Relaxed structures: Pnma LaAsTe(100) on P63/mmc MoTe2(0001)

3 cells of LaAsTe(100) on 12 of MoTe2(0001), with [001] along [1-210]; the film is strained by +2.7% and −2.1% in the plane and −0.1% along its normal. The learned potential PET-MAD placed the film on the substrate, for up to three pairs of terminations. DFT then relaxed up to 6 Å on each side of the interface, with the rest of the substrate held and the rest of the film rigid, and the same atoms of each slab alone.

The interface (36 As, 36 La, 48 Mo and 132 Te atoms), relaxed in r2SCAN+rVV10:
252
Lattice="-5.3187 -9.2123 0 10.6375 -6.1415 0 0 0 64" pbc="T T F"
Te 1.768 -11.26 6.507
Te 5.314 -11.26 6.507
Te -3.551 -8.189 6.507
Te -0.005 -8.189 6.507
Te 3.541 -8.189 6.507
Te 7.087 -8.189 6.507
Te -1.778 -5.118 6.507
Te 1.768 -5.118 6.507
Te 5.314 -5.118 6.507
Te 8.86 -5.118 6.507
Te -0.005 -2.047 6.507
Te 3.541 -2.047 6.507
Mo 5.312 -13.306 8.297
Mo -0.007 -10.235 8.297
Mo 3.539 -10.235 8.297
Mo 7.085 -10.235 8.297
Mo -1.78 -7.164 8.297
Mo 1.766 -7.164 8.297
Mo 5.312 -7.164 8.297
Mo 8.858 -7.164 8.297
Mo -0.007 -4.094 8.297
Mo 3.539 -4.094 8.297
Mo 7.085 -4.094 8.297
Mo 1.766 -1.023 8.297
Te 1.767 -11.26 10.091
Te 5.313 -11.26 10.091
Te -3.552 -8.189 10.091
Te -0.006 -8.189 10.091
Te 3.54 -8.189 10.091
Te 7.086 -8.189 10.091
Te -1.779 -5.118 10.091
Te 1.767 -5.118 10.091
Te 5.313 -5.118 10.091
Te 8.859 -5.118 10.091
Te -0.006 -2.047 10.091
Te 3.54 -2.047 10.091
Te 5.319 -13.307 13.569
Te 0 -10.236 13.569
Te 3.546 -10.236 13.569
Te 7.092 -10.236 13.569
Te -1.773 -7.165 13.569
Te 1.773 -7.165 13.569
Te 5.319 -7.165 13.569
Te 8.865 -7.165 13.569
Te 0 -4.094 13.569
Te 3.546 -4.094 13.569
Te 7.092 -4.094 13.569
Te 1.773 -1.024 13.569
Mo 1.773 -11.26 15.364
Mo 5.319 -11.26 15.364
Mo -3.546 -8.189 15.364
Mo 0 -8.189 15.364
Mo 3.546 -8.189 15.364
Mo 7.092 -8.189 15.364
Mo -1.773 -5.118 15.364
Mo 1.773 -5.118 15.364
Mo 5.319 -5.118 15.364
Mo 8.865 -5.118 15.364
Mo 0 -2.047 15.364
Mo 3.546 -2.047 15.364
Te 5.319 -13.307 17.159
Te 0 -10.236 17.159
Te 3.546 -10.236 17.159
Te 7.092 -10.236 17.159
Te -1.773 -7.165 17.159
Te 1.773 -7.165 17.159
Te 5.319 -7.165 17.159
Te 8.865 -7.165 17.159
Te 0 -4.094 17.159
Te 3.546 -4.094 17.159
Te 7.092 -4.094 17.159
Te 1.773 -1.024 17.159
Te 1.773 -11.26 20.688
Te 5.319 -11.26 20.688
Te -3.546 -8.189 20.688
Te 0 -8.189 20.688
Te 3.546 -8.189 20.688
Te 7.092 -8.189 20.688
Te -1.773 -5.118 20.688
Te 1.773 -5.118 20.688
Te 5.319 -5.118 20.688
Te 8.865 -5.118 20.688
Te 0 -2.047 20.688
Te 3.546 -2.047 20.688
Mo 5.319 -13.307 22.484
Mo 0 -10.236 22.484
Mo 3.546 -10.236 22.484
Mo 7.092 -10.236 22.484
Mo -1.773 -7.165 22.484
Mo 1.773 -7.165 22.484
Mo 5.319 -7.165 22.484
Mo 8.865 -7.165 22.484
Mo 0 -4.094 22.484
Mo 3.546 -4.094 22.484
Mo 7.092 -4.094 22.484
Mo 1.773 -1.024 22.484
Te 1.773 -11.26 24.279
Te 5.319 -11.26 24.279
Te -3.546 -8.189 24.279
Te 0 -8.189 24.279
Te 3.546 -8.189 24.279
Te 7.092 -8.189 24.279
Te -1.773 -5.118 24.279
Te 1.773 -5.118 24.279
Te 5.319 -5.118 24.279
Te 8.865 -5.118 24.279
Te 0 -2.047 24.279
Te 3.546 -2.047 24.279
Te 3.533 -10.212 27.744
Te 8.849 -7.173 27.747
Te -1.742 -7.137 27.735
Te 1.767 -1.055 27.738
Te 5.325 -13.296 27.77
Te -0.004 -10.226 27.769
Te 7.1 -10.21 27.755
Te 1.782 -7.151 27.763
Te 5.312 -7.163 27.785
Te -0.013 -4.087 27.778
Te 3.538 -4.109 27.755
Te 7.075 -4.084 27.75
Mo 5.316 -11.184 29.541
Mo -3.468 -8.221 29.509
Mo 8.82 -5.146 29.538
Mo 3.534 -2.077 29.548
Mo 1.786 -11.25 29.551
Mo 0.015 -8.156 29.556
Mo 3.527 -8.187 29.576
Mo 7.095 -8.181 29.577
Mo -1.789 -5.105 29.573
Mo 1.763 -5.111 29.569
Mo 5.306 -5.105 29.566
Mo -0.028 -2.036 29.567
Te 5.353 -13.307 31.191
Te 1.773 -13.299 31.339
Te -0.025 -10.218 31.323
Te -1.763 -7.157 31.346
Te 1.771 -1.036 31.318
Te 3.543 -10.229 31.37
Te 7.084 -10.216 31.381
Te 5.31 -7.154 31.372
Te 8.852 -7.157 31.383
Te 1.771 -7.146 31.376
Te -0.013 -4.081 31.371
Te 3.533 -4.104 31.365
La 1.566 -11.243 34.203
La -2.003 -9.179 34.221
La 5.031 -13.317 34.393
Te 7.525 -4.907 35.331
Te 4.049 -2.802 35.272
Te 0.483 -0.81 35.307
As 0.807 -8.414 35.441
As 4.34 -10.478 35.494
As -2.764 -6.377 35.486
As 2.16 -10.143 36.881
Te 7.797 -8.577 36.913
As -1.375 -8.097 36.885
Te 4.247 -6.514 36.931
Te 0.724 -4.481 36.925
As 5.717 -12.192 36.999
La 9.35 -5.889 37.887
La 5.809 -3.815 37.868
La 2.276 -1.781 37.862
La 5.026 -9.274 38.273
La 1.473 -7.249 38.264
La -2.057 -5.182 38.269
Te 3.345 -12.192 39.239
Te -0.204 -10.144 39.243
Te -3.745 -8.099 39.231
As 6.574 -6.583 39.289
As 3.035 -4.549 39.276
As -0.497 -2.5 39.291
As 8.778 -6.906 40.733
As 5.232 -4.859 40.733
As 1.686 -2.812 40.733
Te 6.726 -10.428 40.768
Te 3.181 -8.381 40.768
Te -0.365 -6.334 40.768
La 5.103 -13.233 41.785
La 1.557 -11.185 41.785
La -1.989 -9.138 41.785
La 5.986 -7.61 42.21
La 2.44 -5.563 42.21
La -1.106 -3.516 42.21
Te 7.614 -4.796 43.223
Te 4.069 -2.749 43.223
Te 0.523 -0.702 43.223
As 4.345 -10.489 43.264
As 0.8 -8.442 43.264
As -2.746 -6.395 43.264
As 5.699 -12.202 44.678
As 2.153 -10.155 44.678
Te 7.748 -8.682 44.712
As -1.392 -8.107 44.678
Te 4.202 -6.635 44.712
Te 0.656 -4.587 44.712
La 9.374 -5.877 45.729
La 5.829 -3.829 45.729
La 2.283 -1.782 45.729
La 4.941 -9.455 46.152
La 1.395 -7.407 46.152
La -2.151 -5.36 46.152
Te 3.318 -12.268 47.167
Te -0.228 -10.22 47.167
Te -3.774 -8.173 47.167
As 6.588 -6.572 47.207
As 3.043 -4.525 47.207
As -0.503 -2.478 47.207
As 8.778 -6.906 48.621
As 5.232 -4.859 48.621
As 1.686 -2.812 48.621
Te 6.726 -10.428 48.657
Te 3.181 -8.381 48.657
Te -0.365 -6.334 48.657
La 5.103 -13.233 49.673
La 1.557 -11.185 49.673
La -1.989 -9.138 49.673
La 5.986 -7.61 50.099
La 2.44 -5.563 50.099
La -1.106 -3.516 50.099
Te 7.614 -4.796 51.111
Te 4.069 -2.749 51.111
Te 0.523 -0.702 51.111
As 4.345 -10.489 51.152
As 0.8 -8.442 51.152
As -2.746 -6.395 51.152
As 5.676 -12.237 52.546
As 2.13 -10.19 52.546
As -1.416 -8.143 52.546
Te 7.733 -8.683 52.633
Te 4.187 -6.636 52.633
Te 0.642 -4.588 52.633
La 9.434 -5.754 53.629
La 5.888 -3.707 53.629
La 2.342 -1.66 53.629
La 4.874 -9.536 53.995
La 1.328 -7.489 53.995
La -2.218 -5.442 53.995
Te 3.339 -12.229 54.994
Te -0.207 -10.182 54.994
Te -3.752 -8.135 54.994
As 6.579 -6.596 54.993
As 3.033 -4.549 54.993
As -0.513 -2.502 54.993
As 8.716 -6.976 56.453
As 5.17 -4.928 56.453
As 1.624 -2.881 56.453
Te 6.629 -10.582 56.679
Te 3.083 -8.535 56.679
Te -0.462 -6.488 56.679
La 5.932 -7.692 57.5
La 2.386 -5.645 57.5
La -1.16 -3.598 57.5

The strained slab of Pnma LaAsTe(100) alone (36 As, 36 La and 36 Te atoms), relaxed in r2SCAN+rVV10:
108
Lattice="-5.3187 -9.2123 0 10.6375 -6.1415 0 0 0 38.4" pbc="T T F"
La 5.102 -13.242 7.632
La 1.556 -11.195 7.632
La -1.989 -9.148 7.632
Te 7.571 -4.873 8.485
Te 4.025 -2.825 8.485
Te 0.479 -0.778 8.485
As 4.341 -10.467 8.729
As 0.795 -8.42 8.729
As -2.751 -6.373 8.729
As 5.731 -12.152 10.208
As 2.185 -10.105 10.208
Te 7.807 -8.561 10.161
As -1.361 -8.057 10.208
Te 4.261 -6.514 10.162
Te 0.716 -4.467 10.162
La 9.347 -5.894 11.133
La 5.801 -3.847 11.133
La 2.255 -1.8 11.133
La 5.057 -9.226 11.539
La 1.511 -7.179 11.539
La -2.035 -5.131 11.539
Te 3.356 -12.171 12.458
Te -0.19 -10.123 12.458
Te -3.736 -8.076 12.458
As 6.601 -6.564 12.557
As 3.055 -4.517 12.556
As -0.49 -2.469 12.557
Te 6.75 -10.382 14.028
Te 3.204 -8.335 14.028
As 8.802 -6.86 13.993
Te -0.341 -6.288 14.028
As 5.256 -4.813 13.993
As 1.71 -2.765 13.993
La 5.126 -13.187 15.045
La 1.581 -11.139 15.045
La -1.965 -9.092 15.045
La 6.01 -7.564 15.47
La 2.464 -5.517 15.47
La -1.082 -3.469 15.47
As 4.369 -10.443 16.524
As 0.823 -8.396 16.524
As -2.723 -6.349 16.524
Te 7.638 -4.75 16.483
Te 4.092 -2.703 16.483
Te 0.547 -0.656 16.483
As 5.723 -12.156 17.939
As 2.177 -10.108 17.939
As -1.369 -8.061 17.939
Te 7.772 -8.636 17.973
Te 4.226 -6.588 17.973
Te 0.68 -4.541 17.973
La 9.398 -5.83 18.989
La 5.852 -3.783 18.989
La 2.306 -1.736 18.989
La 4.964 -9.409 19.412
La 1.419 -7.361 19.412
La -2.127 -5.314 19.412
Te 3.341 -12.221 20.427
Te -0.204 -10.174 20.427
Te -3.75 -8.127 20.427
As 6.612 -6.526 20.467
As 3.066 -4.479 20.467
As -0.479 -2.432 20.467
Te 6.75 -10.382 21.917
Te 3.204 -8.335 21.917
As 8.802 -6.86 21.881
Te -0.341 -6.288 21.917
As 5.256 -4.813 21.881
As 1.71 -2.765 21.881
La 5.126 -13.187 22.933
La 1.581 -11.139 22.933
La -1.965 -9.092 22.933
La 6.01 -7.564 23.359
La 2.464 -5.517 23.359
La -1.082 -3.469 23.359
As 4.369 -10.443 24.413
As 0.823 -8.396 24.413
As -2.723 -6.349 24.413
Te 7.638 -4.75 24.371
Te 4.092 -2.703 24.371
Te 0.547 -0.656 24.371
As 5.699 -12.191 25.806
As 2.153 -10.144 25.806
As -1.392 -8.097 25.806
Te 7.757 -8.637 25.893
Te 4.211 -6.589 25.893
Te 0.665 -4.542 25.893
La 9.458 -5.708 26.89
La 5.912 -3.661 26.89
La 2.366 -1.614 26.89
La 4.897 -9.49 27.255
La 1.352 -7.443 27.255
La -2.194 -5.396 27.255
Te 3.363 -12.183 28.254
Te -0.183 -10.136 28.254
Te -3.729 -8.088 28.254
As 6.603 -6.55 28.253
As 3.057 -4.503 28.253
As -0.489 -2.456 28.253
As 8.74 -6.929 29.712
As 5.194 -4.882 29.712
As 1.648 -2.835 29.712
Te 6.653 -10.536 29.939
Te 3.107 -8.489 29.939
Te -0.439 -6.441 29.939
La 5.955 -7.646 30.76
La 2.41 -5.599 30.76
La -1.136 -3.551 30.76
